Relaxed surfaces of GeBeAs2 (P41212)

Miller indices refer to the conventional cell with roughly a = 6.6 Å, c = 7.7 Å. A slab's termination, or an adsorbate's site, needn't be the most stable one. Unless it was free, the lattice is the bulk crystal's, which may come from another functional.

A (100) slab (16 As, 8 Be and 8 Ge atoms), relaxed in r2SCAN:
32
Lattice="6.6135 0 0 0 7.629 0 0 0 24.8782" pbc="T T F"
As 5.316 3.92 6.822
As 5.232 7.528 6.935
Be 0.765 3.844 7.465
Ge 0.853 0.003 7.552
As 2.107 5.607 7.805
As 1.975 2.043 7.969
Ge 4.509 2 7.959
Be 4.488 5.632 7.972
Be 2.163 1.906 10.298
Ge 2.171 5.702 10.309
As 4.611 5.817 10.254
As 4.42 1.79 10.436
As 1.112 0.1 11.117
As 1.284 3.691 11.317
Ge 5.44 3.799 11.298
Be 5.444 7.622 11.278
Be 1.17 3.807 13.6
As 5.33 7.506 13.561
Ge 1.174 7.613 13.58
As 5.501 3.914 13.761
As 2.193 5.604 14.443
Ge 4.442 1.888 14.569
As 2.002 2.002 14.624
Be 4.451 5.72 14.581
Be 2.126 1.818 16.906
Ge 2.105 5.815 16.919
As 4.639 5.857 16.909
As 4.507 1.793 17.073
Ge 5.761 3.817 17.326
Be 5.849 0.029 17.413
As 1.382 3.714 17.943
As 1.298 0.105 18.056

A (001) slab (16 As, 8 Be and 8 Ge atoms), relaxed in r2SCAN:
32
Lattice="6.6135 0 0 0 6.6135 0 0 0 27.4683" pbc="T T F"
As 1.971 2.129 6.859
As 4.51 4.731 6.94
Ge 4.265 2.47 7.419
Be 2.442 4.234 7.463
Ge 1.181 1.159 8.936
As 1.112 5.302 8.851
Be 5.439 5.404 8.887
As 5.328 1.089 9.078
As 4.618 4.428 10.744
Be 4.46 2.147 10.886
Ge 2.157 4.447 10.878
As 2.186 1.988 10.986
As 5.492 1.299 12.676
Be 1.154 1.142 12.779
Ge 5.46 5.453 12.77
As 1.304 5.48 12.893
As 2.002 2.173 14.575
Ge 4.46 2.147 14.698
Be 2.153 4.448 14.689
As 4.428 4.606 14.792
As 1.121 5.295 16.483
Ge 1.15 1.14 16.59
Be 5.46 5.454 16.582
As 5.302 1.121 16.725
As 4.592 4.395 18.391
Ge 2.126 4.466 18.532
As 2.195 1.995 18.617
Be 4.482 2.098 18.581
Be 0.865 0.927 20.006
Ge 5.655 5.777 20.05
As 5.41 1.425 20.528
As 1.336 5.435 20.61

A (101) slab (24 As, 12 Be and 12 Ge atoms), relaxed in r2SCAN with the first 20 atoms held:
48
Lattice="6.6135 0 0 0 10.0966 0 0 0 28.369" pbc="T T F"
Be 1.153 7.892 11.237
As 5.489 7.872 11.425
As 1.124 2.371 11.947
Be 5.461 2.188 11.993
As 4.431 4.101 12.531
Be 2.154 4.284 12.486
As 2.182 8.696 13.054
Be 4.46 8.677 13.242
As 5.306 0.614 13.642
Ge 1.149 0.68 13.732
As 1.308 4.969 14.442
Ge 5.464 5.067 14.494
Ge 2.158 7.169 14.982
As 4.614 7.268 15.034
Ge 4.456 1.46 15.744
As 1.999 1.526 15.833
Be 1.153 3.559 16.234
As 5.489 3.54 16.422
As 1.124 8.136 16.944
Be 5.461 7.952 16.99
As 1.133 6.6 6.887
As 4.4 8.607 7.355
Be 5.6 6.806 7.463
Be 2.281 8.171 7.857
As 2.066 2.847 7.968
Be 4.161 3.067 8.603
As 5.322 4.945 8.663
Ge 1.199 4.996 8.689
Ge 5.394 9.334 9.391
As 1.276 9.305 9.468
Ge 2.142 1.428 9.952
As 4.609 1.451 10.068
As 1.976 5.847 10.844
Ge 4.433 5.803 10.755
As 4.456 9.876 17.546
Be 2.176 10.051 17.452
As 2.196 4.379 18.01
Be 4.428 4.267 18.284
As 5.359 6.296 18.642
Ge 1.217 6.464 18.736
As 1.376 0.73 19.42
Ge 5.514 0.817 19.488
Ge 2.313 2.92 20.017
As 4.743 2.996 20.157
Ge 4.363 7.656 20.289
Be 0.984 9.117 20.761
As 2.11 7.217 20.878
As 5.491 9.372 21.453

A (103) slab (40 As, 20 Be and 20 Ge atoms), relaxed in r2SCAN:
80
Lattice="6.6135 0 0 0 21.2568 0 0 0 25.7572" pbc="T T F"
As 5.293 2.474 7.173
As 1.38 11.246 7.287
As 4.603 4.815 7.513
Ge 1.046 2.818 7.708
As 2.075 15.157 7.706
Ge 5.69 11.185 7.838
Be 2.471 4.531 8.023
As 5.35 8.906 8.215
As 1.287 19.004 8.345
Be 4.17 15.168 8.361
Be 0.808 9.515 8.577
Ge 2.127 12.984 8.826
As 4.595 13.033 8.93
Be 5.843 18.944 8.997
As 1.959 1.323 9.295
Ge 4.43 1.529 9.301
Ge 1.217 16.78 9.299
As 5.334 16.782 9.294
As 1.275 5.14 9.741
Ge 5.392 5.062 9.813
Be 2.108 20.339 9.919
As 4.431 20.393 9.906
As 2.166 9.049 10.237
Be 4.458 8.97 10.291
Be 1.111 2.988 10.694
As 5.473 2.917 10.972
Be 5.47 12.728 10.995
As 1.126 12.903 11.048
Ge 2.186 6.815 11.256
As 4.647 6.878 11.252
Ge 4.402 16.518 11.532
As 1.95 16.472 11.603
As 5.279 10.553 11.673
Ge 1.126 10.578 11.828
As 1.302 20.203 12.014
Ge 5.454 20.324 12.139
As 4.426 14.183 12.336
Be 2.149 14.348 12.415
As 2.157 2.851 12.668
Be 4.416 2.797 12.901
Be 1.11 18.099 12.856
As 5.464 18.045 13.089
Be 5.456 6.548 13.342
As 1.119 6.713 13.422
Ge 2.147 0.572 13.618
As 4.609 0.693 13.743
Ge 4.433 10.318 13.929
As 1.972 10.343 14.084
Ge 1.095 4.378 14.225
As 5.257 4.424 14.154
As 1.34 14.018 14.505
Ge 5.493 14.081 14.501
As 4.433 7.993 14.709
Be 2.163 8.168 14.762
As 2.166 17.979 14.785
Be 4.417 17.908 15.063
As 5.472 11.847 15.521
Be 1.151 11.926 15.466
Be 5.415 0.557 15.838
As 1.124 0.503 15.851
Ge 2.086 15.834 15.945
As 4.581 15.756 16.016
As 2.028 4.114 16.463
Ge 4.524 4.116 16.458
Ge 1.123 19.367 16.456
As 5.266 19.573 16.463
Be 2.536 1.952 16.76
As 1.288 7.863 16.827
Ge 5.434 7.912 16.931
Be 4.115 11.381 17.18
As 4.594 1.892 17.412
Be 0.863 5.728 17.396
As 2.044 11.99 17.542
Be 5.778 16.365 17.734
Ge 2.383 9.711 17.919
Ge 4.353 18.078 18.049
As 5.382 5.739 18.051
As 1.297 16.081 18.244
As 4.687 9.65 18.47
As 1.987 18.422 18.584
